Relaxed surfaces of Na2Zn2Si2O7 (C2221)

Miller indices refer to the conventional cell with roughly a = 5.1 Å, b = 9.3 Å, c = 13.7 Å. A slab's termination, or an adsorbate's site, needn't be the most stable one. Unless it was free, the lattice is the bulk crystal's, which may come from another functional.

A (001) slab (8 Na, 28 O, 8 Si and 8 Zn atoms), relaxed in r2SCAN:
52
Lattice="5.1058 0 0 0 9.2072 0 0 0 28.3956" pbc="T T F"
Na 4.714 0.245 7.718
O 3.354 7.182 8.259
O 0.485 2.238 8.419
Zn 4.987 6.461 8.809
Zn 2.284 2.059 8.922
O 0.892 8.104 8.877
O 3.325 3.589 8.973
Si 2.463 8.082 9.248
O 3.072 0.392 9.282
Si 4.886 3.407 9.31
O 0.55 4.832 9.321
Na 2.531 5.012 10.7
Na 0.057 0.421 10.833
O 2.539 7.434 10.784
O 4.97 2.792 10.863
O 2.014 0.383 12.301
Si 0.145 3.55 12.299
O 4.551 5.009 12.335
Si 2.737 8.141 12.266
O 1.741 3.632 12.523
O 4.322 8.245 12.554
Zn 2.652 1.997 13.078
Zn 0.118 6.602 13.106
O 2.002 7.138 13.346
O 4.518 2.572 13.403
Na 3.009 4.605 14.171
Na 0.456 9.205 14.224
O 1.965 2.032 14.992
O 4.555 6.673 15.049
Zn 0.099 2.606 15.318
Zn 2.671 7.209 15.289
O 1.769 5.565 15.842
O 4.294 0.972 15.872
Si 2.698 1.054 16.097
O 4.567 4.221 16.095
Si 0.184 5.67 16.129
O 1.998 8.801 16.06
O 2.417 1.812 17.532
Na 2.61 4.182 17.563
O 5.092 6.377 17.612
Na 5.084 8.799 17.696
Si 2.333 1.196 19.086
O 0.519 4.211 19.113
Si 5.016 5.728 19.148
O 3.103 8.979 19.074
O 0.773 1.014 19.423
Zn 4.837 2.545 19.474
O 3.445 5.706 19.519
Zn 2.434 7.349 19.587
O 3.038 2.366 19.977
O 0.801 6.629 20.136
Na 2.161 4.359 20.678

A (001) slab (4 Na, 14 O, 4 Si and 4 Zn atoms), relaxed in r2SCAN with the first 11 atoms held:
26
Lattice="5.1058 0 0 2.5529 4.6036 0 0 0 27.5503" pbc="T T F"
O 2.025 0.394 12.34
Si 5.303 3.552 12.292
O 6.886 3.651 12.57
Zn 2.68 2.005 13.098
O 4.567 2.532 13.352
Na 0.491 0 14.198
O 2.014 2.071 15.043
Zn 5.233 2.599 15.297
O 4.333 0.953 15.825
Si 2.75 1.051 16.104
O 4.578 4.209 16.056
Na 4.784 0.511 7.69
O 5.682 2.521 8.258
Zn 2.284 2.099 8.977
O 3.338 3.68 8.974
O 3.076 0.427 9.189
Si 4.928 3.559 9.266
O 5.117 2.889 10.761
Na 5.149 0.545 11.102
O 2.42 1.776 17.521
Na 2.955 4.294 18.1
Si 2.736 1.374 19.129
O 6.012 4.537 19.107
O 3.6 2.615 19.66
Zn 5.436 2.884 19.732
O 1.276 1.291 19.8

A (001) slab (4 Na, 14 O, 4 Si and 4 Zn atoms), relaxed in r2SCAN with the first 11 atoms held:
26
Lattice="5.1058 0 0 2.5529 4.6036 0 0 0 27.5503" pbc="T T F"
O 2.025 0.394 12.34
Si 5.303 3.552 12.292
O 6.886 3.651 12.57
Zn 2.68 2.005 13.098
O 4.567 2.532 13.352
Na 0.491 0 14.198
O 2.014 2.071 15.043
Zn 5.233 2.599 15.297
O 4.333 0.953 15.825
Si 2.75 1.051 16.104
O 4.578 4.209 16.056
Na 4.814 0.483 7.659
O 5.712 2.478 8.274
O 3.371 3.66 8.949
Zn 2.33 2.068 8.95
O 3.12 0.396 9.188
Si 4.957 3.534 9.262
O 5.111 2.881 10.77
Na 5.159 0.52 11.056
O 2.357 1.71 17.545
Na 3.109 4.524 17.95
Si 2.996 1.56 19.106
O 3.774 0.157 19.169
O 3.94 2.852 19.259
Zn 5.713 3.083 19.724
O 1.712 1.65 20.068

A (110) slab (12 Na, 42 O, 12 Si and 12 Zn atoms), relaxed in r2SCAN:
78
Lattice="5.2641 0 0 0 13.5756 0 0 0 29.0737" pbc="T T F"
Na 3.082 0.361 7.68
O 1.664 1.931 7.988
Na 3.127 3.905 8.295
O 4.973 5.792 8.691
O 3.13 12.039 8.906
O 4.749 0.815 9.307
Si 0.756 1.923 9.289
O 5.11 3.299 9.411
Zn 5.013 7.518 9.446
Zn 4.888 12.463 9.45
O 1.147 8.709 9.582
Si 0.341 4.829 9.828
O 1.948 4.812 9.958
Si 2.518 11.642 10.361
O 0.919 11.723 10.469
O 3.45 7.61 10.596
O 1.601 1.68 10.663
Zn 3.403 1.146 10.828
Si 2.236 8.692 10.761
O 3.031 10.154 10.814
Zn 3.082 5.712 11.168
O 4.951 5.159 11.277
O 3.21 12.682 11.451
Na 0.664 0.088 12.052
Na 5.11 10.118 12.096
O 1.501 8.463 12.188
O 4.351 1.646 12.428
Na 0.685 3.412 12.481
Na 0.073 6.738 12.828
O 2.657 5.929 13.114
O 0.887 11.86 13.416
Zn 2.745 12.423 13.379
O 2.766 3.362 13.659
Zn 2.504 7.875 13.724
Si 3.496 1.885 13.779
O 2.262 0.803 13.898
O 4.244 8.591 13.979
Si 3.219 4.853 14.22
O 4.832 4.933 14.331
O 3.843 11.721 14.742
Si 0.192 11.641 14.854
O 4.432 1.803 15.095
O 1.149 7.591 15.175
Zn 0.908 1.088 15.349
Si 5.179 8.673 15.295
O 0.646 10.15 15.415
O 2.524 5.072 15.658
Zn 0.666 5.635 15.695
O 0.754 12.717 15.959
Na 3.338 13.526 16.246
O 4.324 8.433 16.645
Na 2.727 10.199 16.593
O 1.91 1.676 16.886
Na 3.565 3.33 16.977
Na 2.748 6.875 17.022
O 0.201 5.895 17.623
O 3.724 11.947 17.797
Zn 0.329 12.5 17.905
Zn 0.009 7.934 18.246
Si 1.175 1.904 18.313
O 0.38 3.366 18.26
O 1.81 8.468 18.411
O 5.225 0.822 18.478
O 2.493 4.935 18.604
Si 0.894 4.854 18.713
O 1.463 11.599 19.116
Si 3.07 11.616 19.246
O 2.265 1.922 19.492
Zn 3.662 0.73 19.628
Zn 3.788 5.675 19.624
O 3.566 10.087 19.663
O 3.926 7.603 19.767
Si 2.655 8.711 19.785
O 0.282 5.251 20.168
O 3.703 12.58 20.383
Na 0.284 10.693 20.778
O 1.747 8.718 21.085
Na 0.329 7.149 21.394
